Relaxed structures: amorphous Si27Ag14S59

A learned potential made each cell by melting and quenching, and DFT then relaxed it at 0 K.

A cell of the glass, with its volume free (14 Ag, 59 S and 27 Si atoms), relaxed in r2SCAN+rVV10:
100
Lattice="13.2209 0 0 0 13.2209 0 0 0 13.2209" pbc="T T T"
S 10.082 5.212 0.01
S 0.817 10.955 0.234
S 7.546 12.026 0.187
S 3.283 8.552 0.432
Ag 9.193 0.719 0.588
S 11.889 0.841 0.576
Si 12.317 9.769 0.644
S 8.683 8.262 0.737
S 0.54 6.418 0.811
S 10.623 11.063 0.885
S 3.862 12.088 0.955
Si 2.578 10.35 1.293
Si 4.484 2.932 1.427
Si 5.955 5.419 1.428
Si 5.937 11.697 1.443
S 3.753 4.989 1.617
S 6.535 3.404 1.832
Si 10.013 9.358 1.991
S 5.659 9.706 2.17
Ag 9.963 5.026 2.428
Si 7.37 8.479 2.364
S 12.002 8.66 2.487
Si 11.487 1.184 2.621
S 9.755 2.387 2.716
S 3.549 1.66 2.864
S 6.612 13.158 2.951
S 6.511 6.636 3.109
S 1.97 10.531 3.361
S 0.215 1.621 3.504
S 10.943 12.588 3.707
S 8.798 9.365 3.769
Si 5.137 0.908 4.157
Ag 8.277 11.806 4.299
S 2.082 7.103 4.385
Ag 12.468 10.41 4.433
S 12.785 4.663 4.498
Ag 8.349 1.708 4.563
S 9.533 5.754 4.698
Si 2.664 9.097 4.801
S 5.958 2.499 5.253
Si 13.024 2.69 5.297
S 4.725 9.09 5.281
S 4.222 12.716 5.54
Si 11.369 5.725 5.706
Ag 8.108 4.117 5.829
S 12.035 7.769 5.766
Si 10.875 13.142 5.829
Si 0.902 7.528 6.125
S 11.325 1.993 6.326
S 8.83 0.056 6.386
Si 5.117 10.845 6.406
S 1.51 9.545 6.519
S 1.55 2.869 6.57
S 11.951 11.599 6.671
S 7.19 10.474 6.795
S 7.697 6.788 7.151
Ag 5.495 1.233 7.321
S 1.388 6.135 7.634
S 11.24 5.164 7.779
Si 7.327 8.726 8.117
S 4.101 11.291 8.19
S 8.372 3.507 8.31
S 1.515 13.167 8.34
Si 1.224 2.027 8.506
Si 12.767 6.347 8.724
Ag 10.598 11.148 8.748
Si 7.631 5.504 8.841
Ag 8.879 0.206 8.858
S 5.434 8.11 8.907
S 12.558 8.406 9.187
S 9.047 9.145 9.178
S 5.688 4.847 9.474
S 5.82 1.21 9.679
S 12.657 1.994 9.715
S 2.727 3.096 9.677
Si 4.582 9.853 9.728
Si 6.784 3.049 9.752
Si 0.331 0.063 10.101
S 2.538 9.438 10.22
Ag 8.099 11.119 10.28
S 8.822 6.276 10.421
S 12.437 11.667 10.649
S 12.858 5.596 10.712
Si 13.108 7.687 11.18
S 5.723 10.719 11.202
Ag 10.282 12.797 11.18
Ag 7.702 0.362 11.32
Ag 4.013 12.459 11.351
S 3.091 6.151 11.538
S 1.821 0.312 11.749
Si 2.542 2.314 11.668
S 7.828 3.041 11.662
Si 2.161 8.087 11.826
Si 8.317 5.084 12.113
S 11.539 8.64 12.252
S 4.518 2.304 12.583
S 6.499 6.157 12.769
S 1.277 3.344 13.027
Ag 11.073 3.018 13.128
Si 1.984 5.346 13.166

A cell of the glass, with its volume free (14 Ag, 59 S and 27 Si atoms), relaxed in r2SCAN+rVV10:
100
Lattice="13.1382 0 0 0 13.1382 0 0 0 13.1382" pbc="T T T"
S 9.746 10.24 0.012
Si 5.331 0.609 0.245
S 6.672 2.242 0.417
Si 11.748 10.606 0.531
S 3.417 1.188 1.2
S 5.666 8.195 1.343
Si 4.01 6.821 1.451
S 6.291 12.329 1.526
S 5.224 5.036 1.58
S 8.623 6.91 1.788
S 2.547 10.859 1.897
S 9.449 0.636 1.969
Si 7.36 0.996 2.015
S 1.83 4.342 2.185
S 12.187 2.657 2.3
Si 6.588 6.588 2.339
S 9.028 3.906 2.47
S 11.777 6.266 2.714
S 11.981 10.484 2.686
Si 2.888 12.822 2.679
Ag 4.18 3.168 3.029
Si 13.075 4.445 3.042
Si 10.241 2.296 3.168
Si 9.728 5.764 3.2
S 2.919 7.377 3.192
Si 0.852 11.084 3.209
S 0.915 0.057 3.415
S 6.596 1.985 3.794
S 8.837 9.381 3.948
Ag 10.909 12.34 4.34
S 6.211 6.49 4.445
S 5.136 9.828 4.429
Si 4.483 7.757 4.619
S 3.873 12.947 4.582
Ag 12.701 7.836 4.658
S 1.23 9.9 4.948
Si 5.887 0.355 4.981
S 10.303 1.726 5.115
S 0.233 5.066 5.092
Si 7.131 10.012 5.074
S 7.542 12.134 5.059
S 9.264 5.981 5.262
S 3.436 3.448 5.503
Si 9.272 8.132 5.652
S 0.421 1.988 6.24
Si 1.46 3.846 6.362
S 3.582 7.302 6.42
S 11.103 8.508 6.563
S 11.904 12.05 6.601
Ag 8.933 3.07 6.672
Si 0.475 10.965 6.758
S 7.646 8.946 6.875
S 5.781 1.053 6.997
Si 4.409 2.684 7.245
S 2.102 12.248 7.439
Ag 5.809 7.216 7.506
Ag 13.024 6.898 7.564
Ag 3.318 9.335 7.834
Si 1.263 0.991 7.875
S 11.345 4.066 7.891
S 1.578 5.033 8.065
S 0.778 9.344 8.109
S 5.271 4.325 8.242
Si 7.428 3.876 8.329
S 9.873 0.99 8.516
S 7.99 6.017 8.745
S 3.047 1.916 8.756
Si 11.345 2.427 9.135
Ag 10.942 8.855 9.058
S 4.855 10.782 9.187
Ag 10.877 5.893 9.341
S 13.119 1.227 9.594
S 10.907 11.27 9.817
S 4.943 7.301 10.097
S 7.262 2.677 10.185
Ag 0.15 10.576 10.242
Ag 2.075 3.854 10.264
Si 9.009 1.517 10.37
S 0.969 7.164 10.447
Si 7.043 6.82 10.528
S 7.669 8.922 10.636
Si 5.595 9.273 10.565
Si 3.964 11.596 11.035
S 10.545 7.492 11.137
S 10.674 2.681 11.205
S 5.06 0.323 11.318
S 1.967 11.957 11.305
Ag 1.992 1.281 11.403
Ag 9.535 4.862 11.638
Si 10.308 11.789 11.706
S 8.545 13.02 11.652
Si 12.503 7.445 11.839
Si 1.54 5.645 11.917
S 7.252 5.597 12.125
S 4.736 10.108 12.328
S 2.896 7.089 12.831
S 0.069 9.253 12.837
S 12.766 5.606 12.894
S 11.984 12.568 12.897
Ag 2.056 3.461 13.043

A cell of the glass, with its volume free (14 Ag, 59 S and 27 Si atoms), relaxed in r2SCAN+rVV10:
100
Lattice="13.2119 0 0 0 13.2119 0 0 0 13.2119" pbc="T T T"
S 3.759 13.009 0.182
S 1.627 3.996 0.437
Ag 9.349 10.466 0.696
S 6.81 11.151 0.655
S 6.398 7.346 0.757
S 1.5 7.785 0.779
S 10.758 12.414 1.11
S 7.19 1.194 1.167
S 3.872 9.752 1.471
Ag 3.038 1.792 1.647
S 0.556 10.806 1.668
S 5.174 3.748 1.99
Si 4.878 7.994 2.135
S 8.928 3.841 2.307
S 9.303 8.587 2.411
Si 7.124 2.945 2.465
Ag 8.812 6.222 2.523
Si 0.77 8.891 2.49
Ag 0.782 3.454 2.641
Si 12.129 11.865 2.574
Ag 8.741 12.824 2.57
S 3.567 6.428 2.697
S 12.962 0.574 3.02
S 12.402 7.593 3.075
Ag 7.522 10.227 3.14
S 11.802 4.14 3.414
Si 5.012 5.146 3.626
Si 3.691 10.045 3.567
Si 10.86 8.87 3.794
S 5.503 8.884 4.043
S 2.356 2.113 4.105
S 3.953 12.041 4.125
S 6.826 5.86 4.31
S 1.948 9.015 4.284
S 11.468 10.825 4.337
S 10.048 1.135 4.368
S 6.769 2.012 4.386
Si 0.74 0.997 4.877
Si 11.116 2.917 4.97
S 7.747 12.087 4.971
Ag 12.505 5.608 5.18
Ag 4.449 1.948 5.492
S 4.187 4.571 5.549
S 10.041 8.024 5.633
S 9.616 4.159 5.929
Ag 8.495 9.889 5.926
Si 9.104 0.158 6.009
Si 7.754 3.113 5.967
S 1.076 12.504 6.117
S 12.731 2.238 6.227
Si 3.18 12.042 6.176
Si 6.135 4.77 6.471
Ag 5.144 8.7 6.752
S 3.183 10.138 7.134
S 10.749 12.674 7.163
S 4.23 0.279 7.258
S 12.91 6.675 7.271
S 8.046 1.467 7.378
S 6.58 6.714 7.352
Si 11.354 8.057 7.414
Ag 6.475 12.498 7.472
S 12.397 9.835 7.876
S 7.23 10.143 8.114
S 5.609 3.886 8.521
Si 10.852 11.114 8.625
Ag 12.474 4.715 8.754
S 3.586 6.73 8.874
S 9.762 7.741 8.874
Si 5.568 5.892 9.058
Ag 4.454 10.903 9.095
Si 8.962 9.774 9.229
S 10.234 3.863 9.339
S 11.752 12.336 10.146
S 1.218 4.432 10.394
S 2.986 0.986 10.485
Ag 10.663 6.076 10.539
Si 2.456 6.211 10.603
S 1.13 7.871 10.562
S 5.978 12.306 10.634
S 6.775 6.467 10.729
S 1.877 10.925 10.993
Si 10.064 3.02 11.232
S 8.507 9.831 11.345
S 9.138 1.042 11.371
S 4.865 9.314 11.427
Si 13.051 11.332 11.502
Si 4.739 0.606 11.628
S 5.745 2.446 11.627
Si 6.553 10.606 11.931
Si 2.165 12.842 11.902
Si 5.367 7.329 12.059
S 11.97 9.563 12.158
S 8.544 4.06 12.336
Si 0.107 4.348 12.315
S 3.719 5.994 12.309
S 11.892 2.775 12.355
Si 0.094 7.892 12.416
Si 7.7 2.129 12.486
S 12.016 6.156 12.616
S 0.244 13.103 12.691

A cell of the glass, with its volume free (14 Ag, 59 S and 27 Si atoms), relaxed in r2SCAN+rVV10:
100
Lattice="13.083 0 0 0 13.083 0 0 0 13.083" pbc="T T T"
S 5.424 8.054 0.036
Ag 4.875 13.074 0.137
Si 10.056 9.95 0.626
S 9.73 12.068 0.555
S 3.568 2.099 0.821
Si 4.787 3.873 0.782
Si 3.772 7.275 1.175
Si 11.912 3.163 1.51
S 0.305 9.677 1.452
S 6.793 12.366 1.544
S 0.403 1.738 1.641
S 6.574 3.09 1.636
Ag 7.879 6.352 1.644
Ag 11.192 6.815 1.574
Si 2.362 10.251 1.765
Ag 6.539 9.978 1.879
S 3.943 5.365 2.1
S 9.97 2.492 2.299
S 12.481 4.887 2.571
S 10.23 8.901 2.565
S 3.388 8.671 2.777
S 6.813 7.87 3.113
S 2.117 11.923 3.085
Ag 9.914 4.996 3.433
Si 6.333 12.977 3.497
S 4.688 1.259 3.809
S 11.163 12.571 3.837
Ag 12.281 9.239 3.95
Si 9.97 1.169 4.035
Ag 0.174 0.702 4.135
Si 8.564 8.4 4.099
Si 3.716 12.574 4.444
S 7.869 1.054 4.481
S 5.416 11.31 4.575
Ag 12.631 3.751 4.84
S 1.643 2.431 5.149
S 5.928 4.74 5.075
S 9.447 6.783 5.091
S 1.175 8.821 5.281
S 8.376 10.111 5.284
S 2.639 5.663 5.41
S 10.491 2.629 5.656
Ag 10.716 11.042 5.844
Si 4.595 6.061 6.166
S 5.198 8.036 6.171
Si 1.269 7.028 6.322
Ag 10.963 8.282 6.407
S 2.793 12.546 6.372
S 12.527 5.842 6.519
Ag 3.216 9.59 6.654
Si 1.582 1.224 6.821
Si 6.373 4.098 7.044
S 6.099 1.983 7.218
S 9.429 12.996 7.301
S 12.755 0.326 7.414
Si 10.919 1.405 7.406
Ag 7.929 8.923 7.367
S 8.316 4.786 7.639
S 12.251 10.112 7.662
S 4.832 5.117 8.125
S 6.682 12.063 8.092
Si 7.673 0.876 8.157
S 1.524 7.364 8.436
S 2.493 2.183 8.526
Si 12.774 6.328 8.623
Ag 5.442 7.782 8.709
Si 3.626 10.638 8.824
S 10.949 7.396 9.156
S 10.706 2.288 9.343
S 1.923 11.85 9.414
Si 11.469 9.526 9.483
S 7.945 4.343 9.625
S 7.739 7.966 9.626
S 12.925 4.531 9.699
Si 8.61 2.301 9.809
Si 5.415 11.833 9.77
Si 2.643 0.646 10.009
S 3.663 8.852 10.108
S 9.803 10.764 10.086
S 4.728 0.62 10.661
Si 8.159 9.63 10.815
S 13.032 9.669 10.99
Ag 9.607 6.357 11.081
S 6.583 10.995 11.4
S 1.236 0.893 11.621
S 8.058 1.82 11.826
Si 12.722 4.854 11.836
S 5.492 4.426 11.948
Si 3.72 8.948 12.181
S 12.037 6.717 12.324
S 11.527 3.197 12.478
S 1.646 4.438 12.555
S 8.613 8.726 12.743
Si 7.335 3.64 12.794
S 2.265 7.512 12.798
Si 12.199 10.345 12.828
S 11.65 12.416 12.79
S 3.21 10.898 12.98
Si 1.62 2.403 13.066
S 8.867 5.02 13.065

A cell of the glass, with its volume free (14 Ag, 59 S and 27 Si atoms), relaxed in r2SCAN+rVV10:
100
Lattice="13.276 0 0 0 13.276 0 0 0 13.276" pbc="T T T"
Si 2.916 4.011 0.066
Si 10.759 7.941 0.075
S 7.953 10.95 0.102
Ag 2.532 7.401 0.277
S 2.81 1.89 0.442
Si 0.858 1.025 0.637
S 12.362 2.203 0.592
S 4.957 4.781 0.571
Si 8.937 12.725 0.72
S 1.355 5.204 0.764
S 4.979 8.226 0.755
S 8.139 3.512 1.055
S 4.519 11.672 1.107
S 12.52 8.327 1.262
S 10.897 12.173 1.372
S 9.328 8.032 1.685
Si 6.548 11.519 1.691
Si 6.24 3.852 2.01
Si 11.876 0.756 2.082
Si 4.553 9.739 2.102
S 7.576 0.038 2.241
S 0.563 0.105 2.574
Ag 5.106 6.74 2.664
S 5.023 2.322 2.782
Si 11.127 7.853 2.819
Ag 2.374 5.398 2.874
S 2.634 9.429 3.05
S 6.344 10.123 3.277
S 10.49 1.541 3.4
S 11.676 5.866 3.397
S 7.175 5.248 3.482
S 11.043 9.276 4.41
S 3.748 6.159 4.637
Si 5.763 1.844 4.733
Si 2.875 8.044 4.686
Ag 9.593 12.924 4.698
S 7.873 2.143 4.828
S 0.551 4.185 5.095
Si 12.961 6.155 5.095
S 5.164 13.212 5.137
Si 7.19 4.082 5.306
Ag 11.367 2.462 5.407
S 0.841 7.93 5.409
S 5.222 3.579 5.969
S 1.766 11.416 5.998
S 4.203 8.985 6.093
Si 10.655 8.295 6.273
S 1.492 1.405 6.382
S 11.977 12.768 6.449
S 8.506 8.024 6.455
S 8.907 11.427 6.482
S 11.589 6.405 6.705
S 8.663 4.517 6.789
Ag 7.035 13.019 6.928
Ag 3.948 0.82 7.127
Si 0.593 3.262 7.089
Si 0.71 12.832 7.239
Si 3.026 10.276 7.272
Si 10.69 11.457 7.597
S 11.876 2.963 7.739
Si 8.305 6.373 7.774
S 11.509 9.477 7.808
S 4.526 11.593 8.064
S 1.934 4.466 8.203
S 6.276 6.275 8.475
Ag 5.609 3.864 8.694
S 7.285 1.438 8.774
S 1.946 9.23 8.768
Ag 11.664 5.009 9.133
S 4.053 1.965 9.266
S 0.777 12.494 9.282
Ag 11.865 1.016 9.424
S 9.678 6.659 9.414
S 6.801 9.512 9.711
S 10.752 11.979 9.677
Ag 9.005 0.269 9.893
Si 5.002 10.783 9.955
Si 5.732 1.081 10.138
Si 1.383 4.171 10.301
Si 6.17 7.534 10.258
Si 3.206 9.312 10.513
S 0.535 2.266 10.741
S 4.14 7.367 10.719
Ag 8.941 10.417 10.658
Si 2.053 0.536 10.782
S 8.811 3.697 10.791
S 13.232 5.569 10.887
S 5.637 12.421 11.138
S 3.286 4.329 11.267
Si 8.993 5.766 11.283
Ag 0.274 7.948 11.352
S 10.972 9.182 11.681
S 7.263 6.804 11.954
S 5.926 2.112 12.056
S 1.959 9.567 12.153
Si 7.929 2.568 12.434
S 9.343 0.923 12.461
Ag 12.153 11.241 12.495
S 0.874 12.726 12.501
S 10.555 5.868 12.692

A cell of the glass, with its volume free (14 Ag, 59 S and 27 Si atoms), relaxed in r2SCAN+rVV10:
100
Lattice="13.1979 0 0 0 13.1979 0 0 0 13.1979" pbc="T T T"
S 3.616 5.825 0.089
Si 2.22 10.658 0.217
S 0.118 11.319 0.171
S 8.977 2.883 0.397
S 0.882 4.177 0.822
Si 1.367 2.167 1.24
S 10.035 8.5 1.223
S 7.064 10.506 1.193
S 11.25 5.187 1.346
S 10.414 12.237 1.289
Si 6.685 12.585 1.365
S 12.6 1.407 1.671
Si 2.162 5.611 1.753
Ag 5.786 5.783 1.778
Si 12.484 12.479 1.765
S 5.702 3.22 1.925
S 4.684 13.096 1.879
Si 10.153 6.698 2.327
S 2.517 10.556 2.35
S 0.919 7.115 2.473
S 5.29 7.978 2.999
Si 6.098 9.89 3.05
S 7.671 0.188 3.064
S 2.326 2.008 3.129
Si 4.318 11.387 3.102
S 8.312 5.948 3.157
Si 9.5 12.33 3.204
Si 4.173 3.167 3.297
S 3.283 5.116 3.531
Ag 2.928 8.18 3.744
S 12.933 11.533 3.697
S 9.557 10.373 4.021
Ag 1.783 13.027 4.084
S 11.036 7.305 4.209
S 11.35 3.59 4.466
Ag 0.467 5.946 4.601
S 10.309 0.395 4.723
Si 7.628 10.119 4.88
Si 9.093 6.8 4.95
S 3.766 11.99 5.124
S 4.684 2.293 5.194
S 8.116 2.603 5.205
Si 12.041 12.612 5.371
S 6.044 5.553 5.597
S 1.467 9.049 5.647
Si 6.302 3.475 5.905
Si 9.804 3.679 5.941
S 7.864 8.258 5.936
S 0.219 0.941 6.024
Si 12.468 2.86 6.13
S 0.968 4.147 6.226
Si 2.806 10.432 6.392
S 7.336 11.558 6.47
S 9.296 5.574 6.685
S 11.705 11.129 6.878
S 4.545 9.396 7.122
S 3.401 5.861 7.462
S 10.913 2.845 7.612
Si 5.442 5.393 7.666
Ag 0.82 7.848 7.719
S 2 11.817 7.817
Si 5.818 10.939 7.886
S 6.17 3.413 8.04
Si 1.845 4.577 8.261
S 10.899 7.696 8.435
Si 13.153 11.504 8.438
Ag 8.552 8.478 8.511
S 4.984 12.753 8.533
S 2.217 2.724 9.142
S 6.568 6.524 9.121
Ag 7.024 0.564 9.179
Ag 11.344 5.245 9.198
S 0.651 5.902 9.275
S 12.947 0.069 9.543
S 6.707 9.916 9.602
S 0.145 9.777 9.73
S 3.442 7.915 10.106
Si 5.532 8.138 10.141
S 8.812 1.74 10.186
Ag 4.389 2.83 10.182
Si 11.55 8.647 10.17
Ag 11.263 1.438 10.63
Ag 1.62 12.558 10.92
S 9.886 9.523 11.245
Ag 5.01 13.195 11.173
Ag 0.728 2.875 11.252
S 11.541 3.855 11.34
S 6.206 3.497 11.638
S 12.22 7.367 11.772
S 3.501 11.317 11.933
Si 7.784 2.146 11.965
S 8.918 6.11 12.096
Si 3.671 7.722 12.242
S 5.794 8.091 12.272
Si 10.254 7.78 12.439
S 7.195 0.068 12.581
S 2.246 1.319 12.766
Si 10.159 4.49 12.807
Ag 4.401 2.429 13.029
S 1.901 8.593 12.998
